Relaxed structures from a DFT study of SiMe2(NMe2)2 adsorbed on a free monolayer of MoS2

They can include metastable forms and reference structures, such as a clean host or a free molecule. Learned potentials proposed many of the starting structures, and made any amorphous part.

A slab (C6H18Mo16N2S32Si), relaxed in r2SCAN+rVV10 with the first atom held:
75
Lattice="12.6927 0 0 -6.3464 10.9922 0 0 0 24" pbc="T T F"
S 1.587 0.916 5
S 4.757 0.915 4.992
S 7.935 0.916 4.989
S 11.11 0.916 4.998
S 0 3.664 4.998
S 3.175 3.664 4.998
S 6.347 3.668 4.992
S 9.521 3.667 4.995
S -1.587 6.414 4.999
S 1.588 6.414 4.997
S 4.761 6.414 5
S 7.933 6.415 5
S -3.175 9.16 5
S 0 9.16 4.995
S 3.176 9.161 4.998
S 6.347 9.161 5.002
Mo 6.346 1.833 6.542
Mo 9.521 1.834 6.548
Mo 1.587 10.078 6.549
Mo 0.001 1.833 6.555
Mo 3.176 1.83 6.553
Mo -1.586 4.581 6.553
Mo 1.586 4.582 6.551
Mo 4.763 4.58 6.554
Mo 7.933 4.58 6.551
Mo -3.173 7.329 6.556
Mo 0.001 7.329 6.552
Mo 3.173 7.329 6.554
Mo 6.347 7.329 6.557
Mo -4.759 10.078 6.557
Mo -1.586 10.078 6.551
Mo 4.76 10.078 6.556
S 1.589 0.918 8.113
S 4.769 0.918 8.107
S 7.931 0.922 8.095
S 11.104 0.919 8.109
S 0.001 3.666 8.109
S 3.172 3.666 8.102
S 6.351 3.655 8.105
S 9.519 3.664 8.107
S -1.585 6.413 8.109
S 1.587 6.413 8.109
S 4.76 6.413 8.11
S 7.933 6.41 8.111
S -3.17 9.163 8.111
S 0.001 9.162 8.106
S 3.171 9.163 8.11
S 6.346 9.162 8.112
H 4.576 4.271 10.478
H 3.468 2.252 10.565
H 1.022 10.842 10.582
H 8.526 1.951 10.732
H 6.05 5.187 10.821
H -0.616 10.682 11.216
H 3.598 0.675 11.329
C 5.106 4.818 11.258
C 6.697 0.17 11.386
N 6.558 1.618 11.391
C 3.628 1.75 11.522
C 7.849 2.27 11.534
H 7.737 3.354 11.465
H 4.504 5.698 11.52
H 2.785 1.995 12.172
Si 5.228 2.266 12.328
H 0.766 10.771 12.329
N 5.329 3.981 12.415
H 8.348 2.035 12.49
H 6.99 5.063 13.175
C 5.999 4.693 13.482
H 5.41 5.566 13.792
H 5.072 0.509 14.046
C 5.288 1.581 14.069
H 6.134 4.054 14.353
H 6.27 1.698 14.534
H 4.547 2.051 14.719

A slab (C6H18Mo16N2S32Si), relaxed in r2SCAN+rVV10 with the first atom held:
75
Lattice="12.6927 0 0 -6.3464 10.9922 0 0 0 24" pbc="T T F"
S 1.587 0.916 5
S 4.765 0.914 5.002
S 7.936 0.915 5.007
S 11.107 0.915 5.006
S 0.001 3.662 5.003
S 3.175 3.663 5.001
S 6.348 3.662 5.006
S 9.521 3.661 5.007
S -1.586 6.409 5
S 1.588 6.41 5.001
S 4.761 6.409 5.003
S 7.933 6.408 5.003
S -3.171 9.158 5
S 0.003 9.16 5.003
S 3.175 9.159 5.005
S 6.345 9.158 5.002
Mo 0.002 1.832 6.559
Mo 3.176 1.829 6.554
Mo 6.348 1.83 6.562
Mo 9.522 1.83 6.563
Mo -1.584 4.579 6.559
Mo 1.588 4.577 6.557
Mo 4.76 4.577 6.56
Mo 7.934 4.578 6.562
Mo -3.173 7.326 6.555
Mo -0.001 7.327 6.555
Mo 3.175 7.327 6.558
Mo 6.347 7.326 6.558
Mo -4.758 10.073 6.554
Mo -1.585 10.074 6.557
Mo 1.588 10.074 6.561
Mo 4.762 10.074 6.56
S 1.592 0.911 8.106
S 4.759 0.913 8.114
S 7.934 0.913 8.118
S 11.11 0.914 8.117
S 0.004 3.665 8.116
S 3.173 3.656 8.111
S 6.346 3.663 8.118
S 9.523 3.663 8.118
S -1.588 6.412 8.111
S 1.585 6.412 8.108
S 4.762 6.411 8.114
S 7.934 6.412 8.114
S -3.173 9.158 8.111
S 0 9.156 8.114
S 3.175 9.156 8.116
S 6.35 9.158 8.113
H 0.332 1.681 10.462
H 2.902 5.127 10.455
H 0.09 5.824 10.587
H 2.744 1.781 10.837
H 3.185 6.799 10.975
H -0.714 2.909 11.176
H 4.381 5.54 11.331
C 3.302 5.741 11.263
C 0.179 2.306 11.35
N 1.337 3.148 11.587
H -1.185 5.109 11.573
C -0.213 5.606 11.614
C 2.543 2.356 11.75
H 3.398 3.004 11.942
H -0.36 6.563 12.124
H -0.025 1.624 12.192
Si 1.114 4.618 12.486
N 2.634 5.426 12.505
H 2.465 1.634 12.579
H 3.016 7.271 13.481
C 3.146 6.187 13.623
H 4.221 6.004 13.754
H -0.311 3.675 14.248
C 0.583 4.304 14.252
H 2.646 5.905 14.548
H 1.352 3.777 14.822
H 0.329 5.22 14.79
